Relaxed structures from a DFT study of the reaction C=C + H2O → C(OH)-CH of one molecule with one C=C bond in hydrogenated amorphous carbon (a-C:H) with 36% H (modelled as C96H54)

They can include metastable forms, forms that only their symmetry keeps from distorting, and reference structures, such as a clean host or a free molecule. Many lattices were held, and may come from another functional. Learned potentials proposed many of the starting structures, and made any amorphous part.

A cell of the film with the gas or its products, at a minimum along the reaction's path (96 C, 56 H and 1 O atoms), relaxed in r2SCAN+rVV10:
153
Lattice="10.3163 0.1272 0.0438 0.1271 10.4999 -0.0639 0.0438 -0.0637 10.2282" pbc="T T T"
C 4.444 6.625 -0.021
C 3.756 0.345 0.068
C 6.345 8.546 0.051
C 8.207 10.069 0.115
C 5.013 4.128 0.201
C 9.673 10.409 0.212
H 9.616 0.984 0.422
H 3.869 7.426 0.449
H 6.392 1.64 0.513
C 0.946 8.411 0.716
C 2.239 9.215 0.822
H 3.815 2.589 0.916
H 8.783 2.95 0.873
C 4.461 5.438 0.925
C 4.721 0.399 1.01
C 8.798 6.779 1.012
C 4.799 2.949 1.229
C 7.776 5.606 1.176
C 5.605 1.625 1.266
C 2.963 5.224 1.251
C 10.158 6.33 1.374
C 6.527 6.463 1.386
C 0.95 6.977 1.356
C 10.194 9.594 1.433
H 0.252 1.756 1.484
C 6.465 9.026 1.527
H 7.216 3.053 1.629
H 0.256 4.099 1.644
C 7.761 9.964 1.572
C 8.282 3.117 1.833
C 5.122 9.697 1.771
C 5.329 5.853 2.027
C 2.161 6.392 2.026
C 8.892 9.084 2.137
C 10.015 5.052 2.155
H 2.866 7.198 2.209
C 6.902 7.704 2.217
C 8.415 7.679 2.163
C 2.69 9.561 2.173
H 2.32 3.287 2.273
C 8.46 4.611 2.26
C 3.034 4.112 2.399
H 4.833 6.743 2.392
C 4.082 9.144 2.416
C 10.223 1.518 2.5
C 7.571 0.708 2.606
C 6.237 1.371 2.601
C 4.448 3.554 2.606
C 0.431 10.403 2.575
C 8.686 1.903 2.753
H 4.257 8.231 2.972
C 1.83 10.119 3.026
H 8.786 7.21 3.075
H 0.487 1.966 3.178
C 5.255 4.844 3.184
H 6.545 7.618 3.247
H 8.957 9.306 3.197
C 1.739 5.829 3.428
C 0.329 5.234 3.474
H 10.19 10.252 3.523
H 7.66 0.207 3.573
C 5.578 1.646 3.745
C 4.416 2.535 3.726
C 7.973 4.736 3.752
C 2.814 4.823 3.753
H 4.036 6.55 3.776
H 10.026 6.172 3.915
H 8.159 5.764 4.042
C 4.17 5.517 4.085
H 1.748 6.662 4.133
H 6.394 3.408 4.206
C 6.45 4.484 4.153
H 5.194 9.408 4.185
C 8.646 2.288 4.279
C 0.106 4.054 4.336
C 2.198 10.312 4.476
H 3.125 0.109 4.564
C 8.955 3.807 4.579
H 9.475 1.71 4.718
C 3.533 2.669 4.736
C 2.532 3.791 4.837
H 3.735 8.115 4.756
O 5.663 8.835 4.818
C 1.101 3.379 4.915
H 1.503 0.652 4.955
H 6.388 0.173 5.066
C 6.218 1.246 5.058
C 7.483 2.013 5.26
H 9.183 6.556 5.391
H 9.246 8.681 5.396
C 2.01 9.107 5.371
H 7.672 9.475 5.375
H 0.884 2.516 5.547
C 4.719 5.566 5.478
C 2.915 8.104 5.452
H 3.573 1.994 5.589
C 5.935 4.973 5.572
H 5.245 8.991 5.675
H 2.747 4.272 5.81
H 5.56 1.468 5.905
C 8.296 6.448 6.004
C 8.336 8.867 5.981
H 1.153 9.113 6.045
C 8.697 3.872 6.094
C 7.657 2.796 6.321
C 7.701 7.565 6.391
H 1.005 5.495 6.465
C 3.004 7.111 6.498
H 9.627 3.623 6.614
C 3.969 6.126 6.603
C 8.131 5.174 6.73
C 6.605 4.781 6.947
C 0.888 6.242 7.245
H 8.5 0.111 7.348
C 6.792 3.324 7.345
H 5.759 8.041 7.251
C 8.618 9.515 7.327
C 1.888 7.178 7.466
C 6.767 7.765 7.592
H 4.006 4.35 7.739
H 9.588 9.182 7.696
C 4.265 5.411 7.916
C 8.885 5.498 8.037
C 10.052 6.445 8.046
H 2.498 10.047 7.955
C 5.855 5.354 8.204
H 3.773 8.887 8.236
C 7.47 9.008 8.226
H 6.735 9.823 8.271
H 9.285 4.549 8.421
C 1.795 8.11 8.514
C 6.624 3.088 8.648
C 2.793 9.217 8.622
C 6.586 6.6 8.668
H 6.939 2.15 9.097
C 7.945 6.091 9.086
C 9.976 7.344 9.107
C 3.587 5.825 9.213
C 6.258 4.311 9.46
H 1.94 4.434 9.478
C 0.764 7.981 9.456
H 10.28 10.136 9.529
H 3.713 1.117 9.591
H 4.316 3.789 9.686
C 7.797 8.675 9.673
H 5.717 9.148 9.736
C 8.662 7.292 9.814
H 7.586 0.288 9.856
H 8.388 4.155 9.888
C 2.662 5.111 9.936
C 7.631 4.92 10.03
C 2.967 9.697 10.018
C 5.967 7.028 10.102

A cell of the film with the gas or its products, at a minimum along the reaction's path (96 C, 56 H and 1 O atoms), relaxed in r2SCAN+rVV10:
153
Lattice="10.3163 0.1272 0.0438 0.1271 10.4999 -0.0639 0.0438 -0.0637 10.2282" pbc="T T T"
C 3.754 0.345 0.067
C 6.342 8.549 0.051
C 8.203 10.071 0.12
C 5.009 4.132 0.197
C 9.669 10.412 0.216
H 9.612 0.987 0.427
H 3.863 7.43 0.443
H 6.387 1.64 0.513
C 0.943 8.415 0.718
C 2.237 9.219 0.824
H 3.811 2.592 0.914
H 8.778 2.949 0.87
C 4.455 5.442 0.92
C 4.716 0.398 1.011
C 8.796 6.778 1.007
C 4.795 2.952 1.227
C 2.958 5.228 1.248
C 7.774 5.604 1.168
C 5.601 1.625 1.267
C 10.156 6.33 1.369
C 6.523 6.461 1.373
C 0.946 6.979 1.355
C 10.191 9.596 1.436
H 0.249 1.758 1.486
C 6.46 9.026 1.528
H 7.211 3.052 1.627
H 0.253 4.097 1.643
C 7.758 9.964 1.577
C 8.277 3.117 1.829
C 5.115 9.695 1.777
C 5.324 5.858 2.021
C 2.157 6.396 2.025
C 8.89 9.083 2.139
C 10.012 5.052 2.15
H 2.861 7.202 2.208
C 6.904 7.698 2.202
C 8.415 7.677 2.158
C 2.686 9.569 2.177
H 2.316 3.291 2.271
C 8.456 4.611 2.255
C 3.029 4.117 2.396
H 4.828 6.752 2.382
C 4.077 9.151 2.428
C 10.218 1.521 2.501
C 7.566 0.709 2.609
C 6.232 1.373 2.603
C 4.443 3.559 2.603
C 0.426 10.406 2.579
C 8.682 1.904 2.752
H 4.233 8.255 3.018
C 1.825 10.125 3.031
H 8.784 7.205 3.069
H 0.481 1.968 3.18
C 5.248 4.852 3.18
H 6.547 7.571 3.226
H 8.957 9.302 3.2
C 1.733 5.833 3.426
C 0.324 5.237 3.47
H 10.185 10.256 3.526
H 7.655 0.213 3.58
C 5.571 1.648 3.745
C 4.409 2.539 3.722
C 7.968 4.736 3.746
C 2.808 4.827 3.751
H 4.016 6.562 3.776
H 10.022 6.175 3.909
H 8.16 5.765 4.034
C 6.443 4.489 4.148
C 4.162 5.527 4.081
H 1.745 6.666 4.131
H 5.602 9.133 4.051
H 6.384 3.413 4.202
C 8.639 2.289 4.277
C 0.101 4.057 4.333
C 2.191 10.305 4.483
H 3.127 0.066 4.587
C 8.949 3.808 4.574
H 9.468 1.713 4.717
C 3.524 2.669 4.73
C 2.527 3.794 4.833
C 1.096 3.383 4.913
H 3.817 8.25 4.887
H 1.507 0.649 4.969
H 6.161 8.04 5.028
O 5.639 8.86 4.98
H 6.33 0.176 5.11
C 6.2 1.254 5.063
C 7.474 2.013 5.258
C 1.973 9.084 5.349
H 9.18 6.563 5.381
H 9.276 8.692 5.417
H 7.716 9.52 5.397
H 0.88 2.519 5.543
C 4.715 5.581 5.474
C 2.924 8.132 5.476
H 3.558 1.987 5.576
C 5.929 4.983 5.566
H 2.744 4.274 5.808
H 5.542 1.505 5.901
H 1.062 9.036 5.946
C 8.296 6.459 5.999
C 8.364 8.884 5.995
C 8.689 3.878 6.087
C 7.649 2.802 6.315
C 7.709 7.581 6.395
H 1.002 5.496 6.464
C 2.999 7.118 6.501
H 9.619 3.63 6.609
C 3.962 6.135 6.604
C 8.123 5.182 6.721
C 6.598 4.79 6.941
C 0.883 6.245 7.244
H 5.773 8.08 7.236
C 6.785 3.332 7.338
C 8.633 9.523 7.348
H 8.517 0.119 7.369
C 1.882 7.179 7.465
C 6.765 7.78 7.593
H 4.004 4.352 7.735
H 9.599 9.187 7.723
C 4.259 5.414 7.911
C 8.878 5.507 8.03
C 10.046 6.45 8.043
H 2.478 10.053 7.958
C 5.849 5.362 8.199
H 3.762 8.905 8.218
C 7.473 9.017 8.231
H 6.74 9.833 8.271
H 9.274 4.555 8.407
C 1.79 8.113 8.513
C 6.615 3.094 8.64
C 2.785 9.222 8.619
C 6.581 6.608 8.662
H 6.923 2.153 9.088
C 7.94 6.096 9.081
C 9.972 7.347 9.106
C 3.582 5.826 9.208
C 6.253 4.316 9.455
H 1.934 4.437 9.476
C 0.76 7.984 9.456
H 10.275 10.14 9.533
H 3.712 1.117 9.591
H 4.312 3.792 9.683
C 7.795 8.678 9.677
H 5.715 9.155 9.739
C 8.658 7.295 9.812
H 7.581 0.289 9.864
H 8.385 4.157 9.877
C 2.656 5.114 9.933
C 7.628 4.922 10.022
C 2.964 9.698 10.017
C 5.962 7.031 10.097
C 4.483 6.564 10.203

A cell of the film with the gas or its products, at a minimum along the reaction's path (96 C, 56 H and 1 O atoms), relaxed in r2SCAN+rVV10:
153
Lattice="10.3163 0.1272 0.0438 0.1271 10.4999 -0.0639 0.0438 -0.0637 10.2282" pbc="T T T"
C 4.471 6.606 -0.01
C 6.357 8.53 0.056
C 8.232 10.053 0.096
C 3.851 0.283 0.176
C 5.053 4.119 0.207
C 9.706 10.375 0.189
H 9.665 0.952 0.382
H 6.404 1.642 0.496
H 3.894 7.405 0.465
C 0.999 8.401 0.788
H 3.855 2.583 0.919
H 8.896 2.98 0.872
C 4.493 5.424 0.933
C 8.826 6.771 1.02
C 2.324 9.172 0.982
C 4.789 0.397 1.124
C 4.835 2.953 1.233
C 7.81 5.596 1.179
C 5.656 1.655 1.288
C 2.993 5.206 1.262
H 0.302 1.75 1.441
C 10.186 6.322 1.391
C 6.558 6.448 1.392
C 0.976 6.966 1.397
C 10.221 9.582 1.431
C 6.482 8.989 1.502
H 7.299 3.042 1.557
C 7.791 9.955 1.552
H 0.291 4.094 1.653
C 8.351 3.124 1.81
C 5.362 5.842 2.034
C 2.191 6.372 2.046
C 5.267 9.793 2.01
C 8.914 9.072 2.125
C 10.048 5.045 2.165
H 2.895 7.179 2.223
C 6.932 7.694 2.216
C 8.442 7.67 2.167
H 2.363 3.267 2.283
C 8.498 4.607 2.261
C 3.069 4.099 2.408
H 4.865 6.735 2.395
C 2.707 9.538 2.37
C 10.278 1.528 2.465
C 7.636 0.733 2.584
C 6.338 1.475 2.6
C 4.484 3.555 2.609
C 0.419 10.407 2.561
C 8.752 1.916 2.731
C 4.118 9.219 2.844
H 5.735 10.297 2.838
H 4.241 8.131 2.896
H 0.558 1.971 3.133
H 8.819 7.208 3.081
C 1.758 10.079 3.148
C 5.292 4.839 3.193
H 8.972 9.296 3.184
H 6.563 7.627 3.25
C 1.773 5.804 3.441
C 0.364 5.219 3.485
H 10.099 10.308 3.462
H 7.716 0.231 3.552
C 5.679 1.739 3.747
C 4.477 2.55 3.728
C 8.014 4.731 3.752
C 2.849 4.801 3.765
H 4.078 6.526 3.778
H 10.066 6.157 3.934
H 8.21 5.759 4.034
C 4.204 5.496 4.096
H 1.767 6.631 4.149
O 4.443 9.771 4.132
H 6.442 3.416 4.221
C 6.492 4.491 4.163
C 8.702 2.288 4.269
C 0.147 4.037 4.339
H 3.329 7.833 4.545
C 8.996 3.803 4.578
C 1.811 10.282 4.648
H 9.541 1.72 4.696
C 3.585 2.647 4.735
C 2.569 3.758 4.839
H 3.977 9.312 4.846
C 1.138 3.347 4.907
H 6.369 0.17 4.959
H 0.757 0.282 5.013
H 2.483 0.492 4.957
C 6.274 1.25 5.037
H 8.862 8.79 5.162
C 7.551 1.988 5.263
H 9.142 6.618 5.365
H 0.922 2.47 5.518
C 4.748 5.543 5.489
C 2.78 8.008 5.457
H 7.245 9.44 5.507
H 3.668 1.987 5.596
C 5.972 4.967 5.582
C 1.951 9.079 5.553
H 2.779 4.233 5.817
H 5.613 1.444 5.886
C 8.076 8.868 5.92
C 8.281 6.458 6.006
C 8.739 3.874 6.093
C 7.707 2.787 6.319
C 7.601 7.529 6.381
H 1.038 5.524 6.483
C 3.032 7.076 6.54
H 1.378 9.172 6.472
H 9.67 3.629 6.614
C 4 6.1 6.617
C 8.17 5.178 6.734
C 6.644 4.768 6.956
C 8.546 9.464 7.242
H 8.489 0.059 7.301
C 6.84 3.309 7.346
C 0.931 6.251 7.286
H 5.71 8.025 7.29
H 9.528 9.051 7.487
C 1.956 7.146 7.551
C 6.719 7.73 7.612
H 4.035 4.327 7.748
C 4.301 5.385 7.931
C 8.922 5.516 8.04
C 10.089 6.465 8.071
H 2.723 9.948 8.099
C 5.888 5.326 8.219
C 7.456 8.975 8.215
H 6.727 9.795 8.27
H 9.33 4.569 8.423
H 3.912 8.724 8.45
C 1.885 8.053 8.617
C 6.673 3.071 8.65
C 6.598 6.579 8.682
C 2.931 9.105 8.781
H 6.997 2.135 9.098
C 7.975 6.093 9.089
C 10.017 7.357 9.142
C 3.617 5.799 9.226
C 6.3 4.294 9.465
H 1.969 4.408 9.497
C 0.825 7.961 9.524
H 10.308 10.079 9.507
H 3.784 1.022 9.665
H 4.359 3.779 9.691
C 7.809 8.661 9.663
H 7.619 0.278 9.839
C 8.686 7.293 9.822
H 5.722 9.137 9.753
H 8.434 4.156 9.884
C 7.67 4.914 10.03
C 2.692 5.085 9.952
C 5.99 7.009 10.107
C 3.077 9.614 10.174

A cell of the film after the reaction (96 C, 56 H and 1 O atoms), relaxed in r2SCAN+rVV10:
153
Lattice="10.3163 0.1272 0.0438 0.1271 10.4999 -0.0639 0.0438 -0.0637 10.2282" pbc="T T T"
C 4.466 6.592 -0.013
C 6.407 8.52 0.035
C 3.683 0.43 0.127
C 8.226 10.052 0.1
C 5.056 4.108 0.233
C 9.69 10.389 0.2
H 9.646 0.966 0.389
H 3.852 7.375 0.436
H 6.368 1.603 0.522
C 0.971 8.412 0.781
H 8.777 2.952 0.883
C 4.49 5.423 0.95
C 2.263 9.235 0.942
C 4.688 0.397 1.022
H 3.828 2.611 0.963
C 8.821 6.77 1.036
H 4.519 8.89 0.952
C 7.803 5.598 1.199
C 5.597 1.605 1.292
C 4.822 2.947 1.266
C 2.989 5.213 1.285
C 10.182 6.327 1.412
C 6.548 6.453 1.403
C 0.971 6.978 1.408
C 10.196 9.592 1.44
H 0.243 1.759 1.451
C 6.479 9.005 1.496
C 5.034 9.557 1.636
C 7.762 9.955 1.561
H 7.218 3.067 1.653
H 0.287 4.094 1.672
C 8.287 3.121 1.847
C 5.35 5.856 2.051
C 2.19 6.39 2.062
C 8.894 9.078 2.132
C 10.044 5.045 2.184
H 2.894 7.199 2.243
C 6.916 7.705 2.218
C 8.426 7.676 2.175
H 2.356 3.287 2.324
C 8.487 4.606 2.283
C 2.674 9.575 2.334
C 3.067 4.116 2.441
H 4.845 6.748 2.41
C 10.225 1.535 2.475
C 7.586 0.702 2.598
C 6.26 1.372 2.606
C 4.482 3.567 2.64
C 0.392 10.42 2.576
C 8.699 1.908 2.751
C 4.11 9.298 2.814
H 0.501 1.986 3.141
H 8.796 7.216 3.093
H 4.211 8.233 3.061
C 1.744 10.11 3.137
C 5.288 4.857 3.217
H 8.951 9.305 3.19
H 6.543 7.641 3.251
C 0.363 5.228 3.507
C 1.772 5.83 3.468
H 10.089 10.309 3.486
H 7.68 0.201 3.564
C 5.649 1.699 3.763
C 4.47 2.566 3.762
C 8.01 4.729 3.775
C 2.85 4.828 3.794
H 4.343 0.398 3.856
H 4.067 6.568 3.85
H 10.057 6.161 3.953
O 4.45 9.951 4.004
C 4.208 5.525 4.132
H 8.204 5.755 4.062
H 6.438 3.405 4.212
C 6.491 4.482 4.178
H 1.782 6.666 4.17
C 8.681 2.277 4.284
C 0.146 4.037 4.355
C 8.994 3.792 4.593
H 9.52 1.7 4.701
C 1.865 10.255 4.65
C 3.587 2.679 4.775
C 1.141 3.35 4.92
C 2.567 3.785 4.869
H 6.373 0.165 5.005
H 2.559 0.415 4.981
H 0.82 0.239 5.071
C 6.267 1.244 5.064
H 8.847 8.748 5.134
H 4.032 8.423 5.171
C 7.54 1.985 5.282
H 9.157 6.585 5.39
C 1.988 8.946 5.398
H 0.933 2.462 5.518
C 4.766 5.545 5.524
H 7.241 9.408 5.508
H 3.653 2.014 5.636
C 5.977 4.943 5.606
C 3.078 8.171 5.614
H 2.763 4.264 5.848
H 5.608 1.446 5.914
H 1.059 8.614 5.865
C 8.077 8.835 5.909
C 8.293 6.429 6.026
C 8.745 3.854 6.112
C 7.713 2.769 6.344
C 7.604 7.499 6.384
H 1.089 5.469 6.525
H 9.68 3.608 6.625
C 3.096 7.099 6.591
C 4.021 6.082 6.663
C 8.177 5.152 6.756
C 6.651 4.742 6.979
C 8.576 9.429 7.221
H 8.654 10.523 7.214
C 0.96 6.216 7.305
H 5.724 8.019 7.306
C 6.852 3.287 7.377
C 1.961 7.15 7.54
H 9.559 9.011 7.451
C 6.731 7.71 7.618
H 4.05 4.275 7.771
C 4.302 5.337 7.952
H 2.463 10.05 8.026
C 8.931 5.484 8.059
C 10.107 6.426 8.081
C 5.894 5.301 8.24
C 7.493 8.952 8.207
H 3.79 8.97 8.348
H 6.771 9.779 8.256
H 9.327 4.534 8.445
C 1.841 8.094 8.582
C 6.685 3.052 8.682
C 6.605 6.559 8.692
C 2.784 9.243 8.71
H 7.01 2.119 9.135
C 7.982 6.074 9.103
C 10.024 7.321 9.146
C 3.616 5.762 9.236
C 6.308 4.278 9.492
H 1.964 4.382 9.531
C 0.806 7.962 9.513
H 10.293 10.09 9.52
H 3.569 1.239 9.714
H 4.367 3.764 9.714
C 7.844 8.644 9.658
H 5.79 9.133 9.713
H 7.604 0.261 9.828
C 8.699 7.274 9.829
H 8.442 4.152 9.919
C 2.687 5.069 9.974
C 7.674 4.906 10.054
C 5.995 7.003 10.111
C 2.917 9.755 10.106

A cell of the film after the gas was taken out (96 C and 54 H atoms), relaxed in r2SCAN+rVV10:
150
Lattice="10.3163 0.1272 0.0438 0.1271 10.4999 -0.0639 0.0438 -0.0637 10.2282" pbc="T T T"
C 4.447 6.626 -0.009
C 3.764 0.353 0.058
C 6.356 8.542 0.051
C 8.218 10.068 0.096
C 5.018 4.129 0.216
C 9.686 10.411 0.196
H 9.626 0.987 0.405
H 6.388 1.656 0.509
H 3.872 7.43 0.457
C 0.963 8.415 0.709
C 2.264 9.212 0.818
H 3.807 2.597 0.93
H 8.801 2.954 0.878
C 4.465 5.445 0.94
C 4.729 0.395 0.997
C 8.805 6.783 1.013
C 4.794 2.954 1.24
C 7.782 5.609 1.183
C 5.603 1.631 1.263
C 2.966 5.235 1.271
C 10.166 6.337 1.382
C 6.531 6.468 1.399
C 0.958 6.984 1.363
C 10.211 9.6 1.421
H 0.254 1.76 1.482
C 6.479 9.033 1.523
H 7.228 3.053 1.621
C 7.771 9.969 1.556
H 0.266 4.108 1.663
C 8.292 3.119 1.833
C 5.137 9.698 1.772
C 5.331 5.865 2.044
C 2.166 6.405 2.046
C 8.906 9.094 2.123
C 10.021 5.06 2.169
H 2.871 7.212 2.234
C 6.912 7.718 2.223
C 8.425 7.689 2.163
C 2.72 9.561 2.171
H 2.317 3.302 2.291
C 8.466 4.612 2.266
C 3.034 4.126 2.416
H 4.832 6.758 2.405
C 10.228 1.519 2.498
C 4.114 9.168 2.457
C 7.572 0.711 2.594
C 6.237 1.378 2.594
C 4.446 3.564 2.617
C 0.453 10.408 2.569
C 8.69 1.898 2.75
C 1.859 10.136 3.013
H 8.801 7.221 3.075
H 4.297 8.333 3.127
H 0.488 1.97 3.176
C 5.255 4.855 3.2
H 8.971 9.329 3.18
H 6.551 7.642 3.259
C 0.329 5.24 3.493
C 1.74 5.841 3.451
H 10.221 10.247 3.518
H 7.659 0.204 3.558
C 5.572 1.653 3.734
C 4.414 2.544 3.73
C 7.974 4.727 3.757
C 2.816 4.835 3.773
H 4.031 6.57 3.817
H 10.024 6.173 3.939
H 8.164 5.753 4.048
C 4.175 5.529 4.109
H 6.393 3.401 4.2
C 6.452 4.478 4.16
H 1.754 6.675 4.158
C 8.643 2.271 4.279
C 0.105 4.05 4.347
H 3.189 0.137 4.531
C 2.271 10.318 4.457
C 8.951 3.792 4.583
H 9.475 1.697 4.716
C 3.536 2.676 4.745
C 1.103 3.376 4.923
C 2.534 3.797 4.851
H 6.309 0.132 5
H 1.551 0.612 4.99
C 6.192 1.215 5.039
H 4.159 8.456 5.174
H 8.874 8.75 5.166
C 7.474 1.973 5.259
C 2.14 9.052 5.254
H 9.115 6.587 5.374
H 0.891 2.505 5.545
C 4.734 5.562 5.501
H 7.268 9.426 5.478
H 3.575 1.997 5.594
C 5.941 4.954 5.586
C 3.164 8.225 5.561
H 1.144 8.801 5.626
H 2.745 4.274 5.827
H 5.537 1.429 5.889
C 8.081 8.847 5.915
C 8.251 6.436 6.011
C 8.684 3.849 6.095
C 7.636 2.771 6.316
C 7.585 7.517 6.384
H 1.03 5.505 6.45
C 3.081 7.142 6.528
H 9.609 3.584 6.618
C 3.991 6.111 6.635
C 8.132 5.156 6.739
C 6.607 4.759 6.963
C 0.909 6.257 7.226
C 8.54 9.462 7.234
H 8.599 10.556 7.212
H 5.696 8.033 7.293
C 6.788 3.301 7.355
C 1.907 7.202 7.437
H 9.525 9.065 7.487
C 6.704 7.733 7.613
H 4 4.319 7.769
C 4.262 5.381 7.938
C 8.898 5.496 8.034
C 10.067 6.45 8.03
H 2.444 10.092 7.967
C 5.856 5.328 8.225
H 3.752 8.962 8.185
C 7.448 8.979 8.21
H 6.721 9.801 8.262
H 9.304 4.552 8.424
C 1.798 8.131 8.493
C 2.777 9.254 8.607
C 6.629 3.069 8.661
C 6.577 6.581 8.684
H 6.94 2.129 9.108
C 7.953 6.087 9.086
C 9.989 7.343 9.098
C 3.589 5.817 9.229
C 0.776 7.987 9.444
C 6.266 4.298 9.473
H 1.943 4.429 9.506
H 10.292 10.138 9.511
H 3.709 1.134 9.595
H 4.321 3.795 9.7
C 7.805 8.668 9.659
H 5.723 9.141 9.739
H 7.598 0.285 9.834
C 8.672 7.289 9.808
H 8.402 4.156 9.898
C 7.641 4.918 10.036
C 2.661 5.114 9.958
C 2.975 9.706 10.009
C 5.972 7.022 10.116
